Relaxed point defects in Ho4PtAl (F-43m)

Each is one defect in a periodic cell, named by the atoms that it adds and removes. Nearby atoms may have rearranged, and its site needn't be the most stable one. Unless it was free, the lattice is the bulk crystal's, which may come from another functional.

One Ho vacancy (Al8Ho31Pt8), relaxed in r2SCAN:
47
Lattice="6.725 0 6.725 0 -6.725 -6.725 26.9001 0 0" pbc="T T T"
Pt 11.996 -5.295 -5.277
Ho 14.841 -5.329 -5.311
Al 4.434 -4.369 -4.366
Al 17.865 -4.411 -4.407
Ho 6.714 -6.722 -4.247
Ho 23.545 -5.947 -3.378
Ho 12.689 -3.368 -3.357
Ho 10.106 -5.977 -3.319
Ho 20.941 -3.385 -3.34
Ho 26.933 -6.714 -2.53
Al 4.434 -2.359 -2.356
Al 2.33 -4.399 -2.326
Al 15.749 -4.426 -2.299
Al 17.865 -2.318 -2.314
Pt 8.072 -5.239 -1.486
Ho 5.298 -5.324 -1.401
Ho 18.78 -5.341 -1.384
Pt 21.628 -5.301 -1.424
Pt 11.996 -1.448 -1.43
Ho 14.841 -1.414 -1.396
Ho 23.545 -3.347 -0.778
Ho 10.106 -3.406 -0.748
Ho 24.396 -6.715 -0.01
Ho 29.381 -6.712 -0.013
Ho 13.391 -4.284 0.017
Ho 26.933 -4.195 -0.011
Ho 6.714 -2.478 -0.003
Ho 20.169 -2.503 0.005
Ho 9.223 -0.012 0.012
Ho 16.798 -3.37 0.765
Ho 30.307 -3.315 0.755
Ho 8.172 -5.363 1.347
Pt 32.218 -5.275 1.433
Ho 12.052 -1.405 1.405
Pt 14.892 -1.422 1.422
Ho 25.476 -1.386 1.386
Pt 28.251 -1.488 1.488
Al 9.035 -2.319 2.319
Al 22.492 -2.31 2.31
Ho 20.169 -0.005 2.503
Ho 14.214 -3.34 3.34
Ho 30.307 -0.755 3.315
Ho 32.918 -3.36 3.36
Ho 16.798 -0.765 3.37
Ho 13.391 -0.017 4.284
Pt 32.218 -1.433 5.275
Ho 8.172 -1.347 5.363

One Pt vacancy (Al8Ho32Pt7), relaxed in r2SCAN:
47
Lattice="6.725 0 6.725 0 -6.725 -6.725 26.9001 0 0" pbc="T T T"
Ho 9.158 -6.685 -6.669
Ho 14.842 -5.333 -5.334
Pt 25.468 -5.295 -5.288
Al 17.854 -4.426 -4.405
Ho 20.217 -6.683 -4.314
Ho 10.11 -5.926 -3.358
Ho 12.668 -3.366 -3.366
Ho 23.533 -5.962 -3.349
Ho 20.938 -3.367 -3.349
Ho 13.457 -6.718 -2.514
Ho 26.903 -6.722 -2.504
Al 2.326 -4.399 -2.319
Al 15.756 -4.419 -2.307
Al 17.843 -2.332 -2.297
Pt 21.565 -5.335 -1.456
Ho 18.756 -5.373 -1.408
Ho 5.339 -5.308 -1.395
Pt 8.189 -5.261 -1.409
Ho 14.802 -1.419 -1.408
Ho 10.097 -3.353 -0.784
Ho 23.536 -3.364 -0.777
Ho 10.954 -6.713 0.004
Ho 26.901 -4.202 -0.017
Ho 6.737 -2.496 0.004
Ho 20.172 -2.52 -0.002
Ho 17.655 -0.003 -0.002
Ho 13.49 -4.292 0.056
Ho 30.261 -3.364 0.776
Ho 16.835 -3.34 0.782
Ho 8.131 -5.319 1.401
Pt 18.747 -5.302 1.416
Ho 12.047 -1.403 1.368
Pt 14.873 -1.428 1.416
Ho 25.497 -1.403 1.407
Pt 28.33 -1.432 1.437
Al 11.145 -4.392 2.309
Al 9.058 -2.305 2.309
Al 22.474 -2.321 2.32
Ho 6.721 -0.004 2.546
Ho 32.853 -3.361 3.359
Ho 14.249 -3.34 3.367
Ho 16.809 -0.782 3.359
Ho 30.264 -0.772 3.359
Al 11.158 -2.292 4.395
Ho 8.142 -1.386 5.33
Pt 32.198 -1.427 5.293
Ho 29.423 0 6.708

One Al vacancy (Al7Ho32Pt8), relaxed in r2SCAN:
47
Lattice="6.725 0 6.725 0 -6.725 -6.725 26.9001 0 0" pbc="T T T"
Ho 4.217 -6.702 -6.693
Ho 1.382 -5.343 -5.337
Pt 12.025 -5.297 -5.268
Al 4.384 -4.472 -4.466
Al 17.869 -4.418 -4.41
Ho 6.728 -6.722 -4.216
Ho 20.182 -6.718 -4.227
Ho 23.533 -5.961 -3.369
Ho 10.093 -5.865 -3.353
Ho 7.585 -3.357 -3.353
Ho 26.132 -3.375 -3.369
Ho 13.534 -6.641 -2.476
Al 2.256 -4.469 -2.347
Al 15.77 -4.405 -2.303
Al 17.855 -2.321 -2.315
Ho 5.299 -5.32 -1.434
Pt 8.139 -5.311 -1.447
Ho 18.784 -5.336 -1.383
Pt 21.613 -5.287 -1.429
Pt 12.01 -1.44 -1.378
Ho 14.839 -1.392 -1.383
Ho 23.541 -3.359 -0.785
Ho 10.084 -3.366 -0.737
Ho 24.398 -6.714 0.006
Ho 29.407 -6.694 -0.031
Ho 26.931 -4.218 -0.031
Ho 6.748 -2.508 0.032
Ho 20.186 -2.502 0.006
Ho 13.42 -4.211 0.05
Ho 9.239 -0.03 0.05
Ho 16.814 -3.361 0.771
Ho 30.251 -3.374 0.853
Ho 21.584 -5.316 1.405
Pt 32.178 -5.295 1.397
Ho 25.495 -1.405 1.376
Pt 28.33 -1.447 1.397
Ho 12.037 -1.413 1.453
Pt 14.878 -1.425 1.457
Al 8.978 -2.341 2.259
Al 22.482 -2.306 2.315
Ho 27.664 -3.368 3.356
Ho 19.411 -3.345 3.375
Ho 16.83 -0.765 3.375
Ho 30.25 -0.769 3.356
Ho 26.875 -0.025 4.212
Ho 8.13 -1.426 5.291
Pt 32.207 -1.418 5.271
